Relaxed structures from a DFT study of Si on Ga's site next to a vacancy of Ga in GaN (P63mc)

They can include metastable forms, forms that only their symmetry keeps from distorting, and reference structures, such as a clean host or a free molecule. Many lattices were held, and may come from another functional. Learned potentials proposed many of the starting structures, and made any amorphous part.

A supercell with the defect (76 Ga, 78 N and 1 Si atoms, charge +1, net moment 3 μB), relaxed in HSE06:
155
Lattice="11.1438 -2.7574 5.1846 -1.592 -8.2721 10.3692 6.3679 -5.5148 -10.3692" pbc="T T T"
N 7.959 -6.434 -8.421
Ga 6.373 -7.368 -7.78
N 12.514 -7.472 -5.905
N 4.792 -4.591 -5.854
N 6.364 -7.361 -5.826
N 9.536 -7.35 -5.826
Ga 6.366 -9.198 -5.182
Ga 4.777 -6.433 -5.194
Ga 7.943 -6.43 -5.193
Ga 11.094 -6.399 -5.159
N 6.361 -9.199 -3.217
N 9.552 -9.19 -3.233
N 12.736 -9.2 -3.226
N 15.928 -9.201 -3.234
N 4.775 -6.433 -3.238
N 7.951 -6.433 -3.237
N 11.131 -6.426 -3.222
N 3.184 -3.676 -3.244
N 6.367 -3.676 -3.234
N 14.324 -6.429 -2.978
Ga 4.78 -10.139 -2.601
Ga 7.964 -10.111 -2.595
Ga 11.137 -10.119 -2.592
Ga 14.335 -10.112 -2.588
Ga 6.362 -7.354 -2.597
Ga 9.535 -7.354 -2.59
Ga 12.684 -7.381 -2.581
Ga 15.964 -7.378 -2.635
Ga 4.772 -4.595 -2.598
Ga 7.957 -4.597 -2.59
N 6.284 -12.782 -0.581
N 4.794 -10.274 -0.589
N 7.97 -10.107 -0.641
N 11.144 -10.111 -0.641
N 14.329 -10.11 -0.637
N 3.208 -7.389 -0.637
N 6.357 -7.38 -0.639
N 9.549 -7.351 -0.638
N 12.727 -7.358 -0.63
N 4.771 -4.598 -0.644
N 7.958 -4.603 -0.638
N 11.139 -4.59 -0.623
N 3.169 -1.821 -0.643
Si 4.777 -11.979 -0.018
Ga 14.334 -11.951 -0.006
Ga 7.963 -11.93 0.007
Ga 11.135 -11.95 -0.012
Ga 3.232 -9.224 0.024
Ga 6.385 -9.214 0.005
Ga 9.56 -9.186 0.001
Ga 12.736 -9.2 0.006
Ga 4.781 -6.434 0.001
Ga 7.954 -6.441 0.002
Ga 11.137 -6.43 0.009
Ga 14.33 -6.435 -0.016
Ga 3.18 -3.672 -0.003
Ga 6.366 -3.683 -0.01
Ga 9.544 -3.671 0.018
Ga 1.571 -0.914 -0.002
N 4.793 -11.95 1.788
N 9.548 -14.701 1.94
N 11.139 -11.95 1.94
N 6.37 -3.684 1.941
N 14.344 -11.96 1.956
N 7.966 -11.942 1.954
N 3.193 -9.197 1.956
N 6.371 -9.193 1.951
N 9.556 -9.189 1.954
N 12.741 -9.2 1.959
N 1.597 -6.442 1.952
N 4.779 -6.435 1.953
N 7.961 -6.432 1.956
N 11.146 -6.433 1.958
N 3.185 -3.676 1.953
N 9.55 -3.66 1.972
Ga 12.735 -12.877 2.541
Ga 6.372 -1.839 2.541
Ga 6.384 -12.872 2.564
Ga 9.556 -12.869 2.585
Ga 4.787 -10.114 2.573
Ga 7.969 -10.104 2.596
Ga 11.145 -10.113 2.59
Ga 14.335 -10.119 2.589
Ga 9.555 -7.35 2.593
Ga 12.739 -7.356 2.589
Ga 3.191 -7.345 2.595
Ga 6.372 -7.348 2.593
Ga 1.596 -4.601 2.593
Ga 4.779 -4.594 2.589
Ga 7.965 -4.589 2.592
Ga 11.138 -4.594 2.603
Ga 3.186 -1.839 2.586
N 6.354 -12.862 4.516
N 9.537 -12.861 4.544
N 12.728 -12.634 4.466
N 4.779 -10.12 4.52
N 7.959 -10.105 4.545
N 11.14 -10.104 4.546
N 3.184 -7.356 4.548
N 12.747 -7.37 4.544
N 6.376 -7.345 4.546
N 9.555 -7.35 4.546
N 4.776 -4.603 4.546
N 7.987 -4.57 4.549
N 14.578 -15.607 4.573
N 1.586 -10.098 4.557
N 1.593 -4.6 4.551
N 11.152 -4.614 4.551
Ga 4.776 -11.946 5.187
Ga 7.94 -11.939 5.179
Ga 11.089 -11.929 5.21
Ga 3.19 -9.194 5.183
Ga 6.368 -9.185 5.178
Ga 9.547 -9.181 5.186
Ga 12.749 -9.208 5.182
Ga 1.589 -6.438 5.19
Ga 4.776 -6.442 5.186
Ga 7.974 -6.421 5.184
Ga 11.154 -6.444 5.183
Ga 3.184 -3.677 5.182
Ga 6.385 -3.723 5.205
Ga 9.579 -3.628 5.181
N 7.954 -11.951 7.132
N 11.13 -11.944 7.146
N 3.186 -9.195 7.134
N 6.364 -9.191 7.131
N 9.547 -9.191 7.138
N 4.773 -6.439 7.14
N 7.959 -6.431 7.138
N 11.149 -6.444 7.138
N 1.582 -6.438 7.151
Ga 9.539 -12.861 7.798
Ga 12.729 -12.81 7.792
Ga 1.589 -10.111 7.77
Ga 4.777 -10.11 7.778
Ga 7.954 -10.111 7.773
Ga 11.14 -10.097 7.78
Ga 3.179 -7.358 7.771
Ga 6.369 -7.355 7.776
Ga 9.552 -7.352 7.774
Ga -0.02 -7.339 7.781
N 4.774 -10.11 9.735
N 7.955 -10.114 9.726
N 11.143 -10.109 9.731
N 3.164 -7.351 9.725
N 6.366 -7.356 9.737
N 9.553 -7.354 9.726
Ga 11.135 -11.939 10.386
Ga 3.176 -9.189 10.359
Ga 6.373 -9.198 10.372
Ga 9.546 -9.194 10.358
N 11.139 -11.935 12.344
N 6.382 -9.202 12.346
N 9.551 -9.192 12.302
Ga 7.982 -10.097 13.032

A supercell with the defect (76 Ga, 78 N and 1 Si atoms, charge +1, net moment 1 μB), relaxed in HSE06:
155
Lattice="11.1438 -2.7574 5.1846 -1.592 -8.2721 10.3692 6.3679 -5.5148 -10.3692" pbc="T T T"
N 7.96 -6.434 -8.421
Ga 6.373 -7.368 -7.78
N 12.515 -7.469 -5.902
N 4.792 -4.591 -5.855
N 6.364 -7.36 -5.826
N 9.536 -7.35 -5.826
Ga 6.366 -9.198 -5.182
Ga 4.777 -6.433 -5.194
Ga 7.943 -6.43 -5.193
Ga 11.093 -6.398 -5.158
N 6.361 -9.199 -3.217
N 9.552 -9.19 -3.232
N 12.736 -9.199 -3.226
N 15.928 -9.2 -3.234
N 4.775 -6.432 -3.238
N 7.951 -6.433 -3.237
N 11.131 -6.426 -3.221
N 3.184 -3.677 -3.243
N 6.367 -3.676 -3.234
N 14.323 -6.43 -2.978
Ga 4.78 -10.14 -2.602
Ga 7.963 -10.111 -2.595
Ga 11.137 -10.119 -2.592
Ga 14.335 -10.111 -2.588
Ga 6.361 -7.355 -2.597
Ga 9.535 -7.354 -2.589
Ga 12.683 -7.382 -2.58
Ga 15.964 -7.378 -2.637
Ga 4.772 -4.595 -2.598
Ga 7.956 -4.597 -2.59
N 6.286 -12.782 -0.58
N 4.794 -10.277 -0.588
N 7.97 -10.107 -0.641
N 11.144 -10.111 -0.641
N 14.329 -10.11 -0.637
N 3.207 -7.39 -0.637
N 6.356 -7.381 -0.639
N 9.549 -7.351 -0.638
N 12.726 -7.358 -0.63
N 4.771 -4.598 -0.644
N 7.958 -4.603 -0.637
N 11.139 -4.591 -0.623
N 3.17 -1.821 -0.643
Si 4.778 -11.981 -0.018
Ga 14.334 -11.951 -0.006
Ga 7.964 -11.93 0.007
Ga 11.135 -11.95 -0.012
Ga 3.231 -9.227 0.024
Ga 6.386 -9.215 0.005
Ga 9.56 -9.186 0.001
Ga 12.736 -9.2 0.006
Ga 4.781 -6.435 0.001
Ga 7.954 -6.441 0.002
Ga 11.137 -6.43 0.01
Ga 14.33 -6.435 -0.015
Ga 3.18 -3.672 -0.003
Ga 6.366 -3.683 -0.009
Ga 9.544 -3.671 0.018
Ga 1.571 -0.915 -0.002
N 4.794 -11.951 1.787
N 9.549 -14.701 1.941
N 11.139 -11.949 1.94
N 6.37 -3.683 1.942
N 14.344 -11.959 1.957
N 7.966 -11.942 1.955
N 3.193 -9.198 1.957
N 6.371 -9.193 1.951
N 9.555 -9.189 1.954
N 12.74 -9.2 1.959
N 1.597 -6.442 1.953
N 4.779 -6.434 1.953
N 7.961 -6.432 1.956
N 11.146 -6.433 1.958
N 3.186 -3.676 1.953
N 9.551 -3.661 1.972
Ga 12.735 -12.877 2.542
Ga 6.373 -1.839 2.541
Ga 6.384 -12.873 2.564
Ga 9.556 -12.869 2.586
Ga 4.787 -10.114 2.573
Ga 7.969 -10.104 2.596
Ga 11.145 -10.113 2.59
Ga 14.334 -10.119 2.589
Ga 9.554 -7.35 2.593
Ga 12.739 -7.357 2.589
Ga 3.191 -7.346 2.595
Ga 6.372 -7.348 2.593
Ga 1.596 -4.601 2.593
Ga 4.779 -4.594 2.589
Ga 7.965 -4.589 2.591
Ga 11.138 -4.595 2.604
Ga 3.187 -1.839 2.586
N 6.354 -12.861 4.516
N 9.537 -12.86 4.544
N 12.727 -12.635 4.466
N 4.779 -10.12 4.521
N 7.959 -10.105 4.545
N 11.141 -10.104 4.546
N 3.184 -7.356 4.548
N 12.747 -7.37 4.544
N 6.376 -7.344 4.546
N 9.555 -7.35 4.546
N 4.776 -4.602 4.546
N 7.987 -4.569 4.549
N 14.581 -15.609 4.573
N 1.586 -10.099 4.557
N 1.594 -4.599 4.551
N 11.153 -4.615 4.551
Ga 4.776 -11.946 5.187
Ga 7.94 -11.939 5.179
Ga 11.088 -11.928 5.21
Ga 3.19 -9.193 5.183
Ga 6.369 -9.185 5.178
Ga 9.547 -9.18 5.186
Ga 12.749 -9.208 5.182
Ga 1.589 -6.437 5.19
Ga 4.777 -6.441 5.186
Ga 7.974 -6.42 5.184
Ga 11.154 -6.444 5.183
Ga 3.184 -3.677 5.183
Ga 6.386 -3.722 5.205
Ga 9.582 -3.626 5.181
N 7.953 -11.951 7.132
N 11.13 -11.943 7.147
N 3.186 -9.196 7.135
N 6.364 -9.191 7.132
N 9.547 -9.191 7.138
N 4.773 -6.438 7.14
N 7.96 -6.43 7.139
N 11.15 -6.443 7.138
N 1.582 -6.438 7.151
Ga 9.539 -12.861 7.798
Ga 12.728 -12.811 7.792
Ga 1.59 -10.111 7.77
Ga 4.777 -10.11 7.778
Ga 7.954 -10.111 7.773
Ga 11.14 -10.097 7.78
Ga 3.179 -7.358 7.771
Ga 6.369 -7.355 7.776
Ga 9.552 -7.352 7.773
Ga -0.02 -7.339 7.781
N 4.774 -10.11 9.735
N 7.955 -10.114 9.726
N 11.143 -10.109 9.73
N 3.164 -7.352 9.725
N 6.366 -7.357 9.737
N 9.553 -7.354 9.726
Ga 11.135 -11.938 10.386
Ga 3.177 -9.189 10.359
Ga 6.374 -9.198 10.372
Ga 9.547 -9.193 10.358
N 11.14 -11.935 12.344
N 6.383 -9.202 12.347
N 9.552 -9.192 12.301
Ga 7.984 -10.097 13.033
